Relaxed structures from a DFT study of the 180° domain wall on (11-20) in wurtzite Al0.833Ga0.167N

They can include metastable forms and reference structures, such as a clean host or a free molecule. Learned potentials proposed many of the starting structures, and made any amorphous part.

The alloy with the wall at one place (Al100Ga20N120), relaxed in r2SCAN+rVV10:
240
Lattice="10.0237 0 0 0 10.7901 0 -0.0035 2.6976 23.4399" pbc="T T T"
N 2.779 2.975 0.803
Ga 4.765 2.994 0.829
N 7.841 2.979 0.824
Al 9.763 2.996 0.821
Al 2.23 4.747 0.836
Al 7.269 4.745 0.836
N 0.31 4.762 0.82
N 5.356 4.801 0.834
N 2.842 8.376 0.821
Al 4.752 8.382 0.825
Al 9.772 8.381 0.826
N 0.345 10.132 0.79
Al 2.253 10.139 0.819
N 5.33 10.15 0.817
Al 7.246 10.144 0.82
N 7.86 8.396 0.871
N 2.833 0.283 2.346
Al 4.727 0.27 2.342
N 7.818 0.299 2.325
Ga 9.754 0.283 2.349
Al 2.234 2.071 2.349
N 0.358 7.435 2.323
Al 2.245 7.456 2.34
N 5.341 7.458 2.35
N 5.357 2.042 2.393
N 0.347 2.118 2.36
Al 7.247 2.082 2.357
N 2.841 5.662 2.363
Al 4.736 5.671 2.359
N 7.857 5.67 2.361
Al 9.753 5.663 2.354
Al 7.234 7.45 2.354
N 2.839 2.963 3.909
Al 4.742 2.969 3.916
N 7.853 2.971 3.914
Al 9.757 2.978 3.921
N 0.331 4.773 3.917
Al 2.236 4.756 3.912
N 5.347 4.758 3.899
Al 7.251 4.765 3.913
N 7.803 8.323 3.917
N 2.844 8.375 3.878
Al 4.739 8.354 3.904
Ga 9.746 8.357 3.914
Al 2.258 10.169 3.913
N 5.27 10.161 3.909
Ga 7.22 10.168 3.923
N 0.364 10.183 3.952
N 5.348 7.432 5.431
N 0.338 2.078 5.471
Al 2.239 2.073 5.469
N 5.343 2.071 5.46
Al 7.25 2.08 5.469
N 2.856 5.613 5.474
Al 4.751 5.647 5.453
Al 9.742 5.646 5.476
N 7.845 5.655 5.47
N 0.287 7.433 5.516
Al 7.247 7.448 5.483
Ga 2.228 7.452 5.471
N 2.831 11.066 5.48
Al 4.729 11.075 5.462
N 7.871 11.09 5.501
Al 9.763 11.075 5.482
N 2.837 2.964 7.033
Al 4.742 2.969 7.008
N 7.857 2.97 7.018
Al 9.754 2.967 7.026
N 5.362 4.746 6.986
N 0.325 4.76 7.031
Al 2.225 4.754 7.029
Al 7.259 4.762 7.027
Ga 4.743 8.367 7.021
N 7.842 8.366 7.027
Al 9.742 8.367 7.043
N 0.315 10.162 7.032
Al 2.213 10.173 7.027
N 5.38 10.189 6.98
Al 7.269 10.168 7.031
N 2.798 8.387 7.071
N 5.376 2.094 8.542
N 0.319 2.068 8.58
Al 2.214 2.072 8.58
Al 7.269 2.072 8.572
N 2.776 5.666 8.588
Ga 4.734 5.667 8.574
N 7.854 5.671 8.576
Al 9.754 5.667 8.583
N 0.316 7.466 8.594
Al 2.214 7.468 8.604
N 5.376 7.49 8.624
Al 7.268 7.468 8.589
N 2.781 11.065 8.587
Ga 4.737 11.062 8.582
N 7.851 11.061 8.593
Al 9.754 11.06 8.59
N 2.764 2.97 10.146
Ga 4.718 2.967 10.131
N 7.873 2.991 10.102
Al 9.763 2.969 10.139
N 0.306 4.772 10.146
Al 2.198 4.769 10.145
Al 7.279 4.777 10.139
N 7.859 8.361 10.141
Al 9.754 8.365 10.147
N 0.329 10.159 10.138
Al 2.227 10.157 10.143
Al 7.258 10.152 10.141
N 5.389 4.771 10.15
N 2.835 8.361 10.151
Al 4.739 8.371 10.155
N 5.358 10.147 10.177
N 5.322 2.016 11.699
N 0.316 2.062 11.704
Al 2.212 2.056 11.713
Ga 7.257 2.064 11.694
N 2.778 5.666 11.701
Ga 4.724 5.689 11.711
N 7.853 5.679 11.706
Al 9.748 5.674 11.709
N 0.333 7.46 11.696
Al 2.224 7.467 11.709
N 5.363 7.513 11.711
Al 7.254 7.469 11.697
Al 4.726 11.037 11.713
N 7.875 11.021 11.698
N 2.834 11.06 11.691
Al 9.758 11.057 11.695
Ga 4.753 2.987 13.243
Al 9.76 2.998 13.234
Al 2.22 4.741 13.238
N 0.307 4.768 13.242
Al 7.264 4.757 13.236
N 2.838 8.365 13.236
Al 4.755 8.392 13.249
N 7.86 8.394 13.207
Al 9.77 8.377 13.225
N 0.343 10.128 13.193
Al 2.25 10.131 13.22
Al 7.259 10.147 13.232
N 5.339 10.156 13.246
N 2.765 2.969 13.252
N 7.849 3.001 13.265
N 5.356 4.779 13.271
N 2.377 11.08 14.832
N 4.834 2.04 14.933
Al 2.921 2.055 14.893
Al 7.934 2.06 14.893
N 9.845 2.106 14.891
N 7.347 5.64 14.897
Al 0.426 5.685 14.887
N 2.347 5.662 14.876
Al 5.434 5.69 14.905
Al 2.926 7.43 14.874
Ga 7.93 7.446 14.894
N 4.85 7.452 14.881
N 9.915 7.462 14.866
Ga 0.402 11.082 14.882
Al 5.445 11.081 14.88
N 7.366 11.076 14.873
Al 0.434 2.983 16.42
N 2.325 2.975 16.419
Al 5.445 2.984 16.424
N 7.341 2.979 16.425
Al 2.936 4.762 16.412
N 4.833 4.764 16.421
Al 7.956 4.761 16.424
N 9.852 4.772 16.421
N 2.32 8.318 16.41
Al 0.437 8.353 16.417
Al 5.445 8.35 16.412
N 4.88 10.132 16.386
Ga 2.945 10.15 16.411
Al 7.953 10.165 16.406
N 7.333 8.388 16.465
N 9.843 10.132 16.457
N 4.823 7.437 17.94
N 7.393 11.095 17.94
Al 2.926 2.086 17.978
N 4.821 2.126 17.981
Al 7.959 2.093 17.976
N 9.859 2.08 17.975
Al 0.431 5.662 17.98
N 2.334 5.653 17.975
Al 5.44 5.657 17.975
N 7.347 5.663 17.975
Al 2.928 7.447 17.968
Al 7.963 7.45 17.976
N 9.859 7.455 17.974
Al 0.433 11.073 17.981
N 2.327 11.092 17.999
Ga 5.449 11.08 17.978
Al 0.429 2.973 19.531
N 2.33 2.97 19.535
Al 5.44 2.98 19.538
N 7.347 2.976 19.531
Al 2.934 4.759 19.527
N 4.842 4.774 19.533
Al 7.946 4.768 19.529
N 9.847 4.766 19.531
N 7.398 8.321 19.539
Al 0.433 8.356 19.528
N 2.328 8.377 19.493
Ga 5.451 8.355 19.529
Al 2.915 10.169 19.533
Ga 7.979 10.168 19.53
N 9.924 10.167 19.545
N 4.808 10.179 19.564
N 2.306 5.621 21.083
Al 0.42 5.659 21.095
Al 5.458 5.653 21.091
N 7.354 5.657 21.092
N 4.872 7.43 21.134
Al 7.969 7.441 21.102
Ga 2.936 7.452 21.097
N 9.864 7.457 21.093
Al 0.455 11.076 21.103
N 2.344 11.072 21.096
Al 5.422 11.076 21.1
N 7.307 11.116 21.082
Al 2.938 12.863 21.089
N 4.831 12.863 21.084
Al 7.952 12.878 21.09
N 9.849 12.858 21.084
Al 0.426 2.989 22.611
N 2.343 2.972 22.618
Al 5.428 2.978 22.614
N 7.348 2.977 22.623
Al 2.918 4.735 22.616
N 4.831 4.73 22.587
Al 7.937 4.739 22.628
N 9.853 4.751 22.628
N 7.356 8.333 22.621
Al 0.422 8.389 22.622
Al 5.444 8.392 22.627
Al 2.93 10.149 22.623
Ga 7.925 10.147 22.617
N 4.851 10.152 22.624
N 9.906 10.164 22.628
N 2.331 8.397 22.66
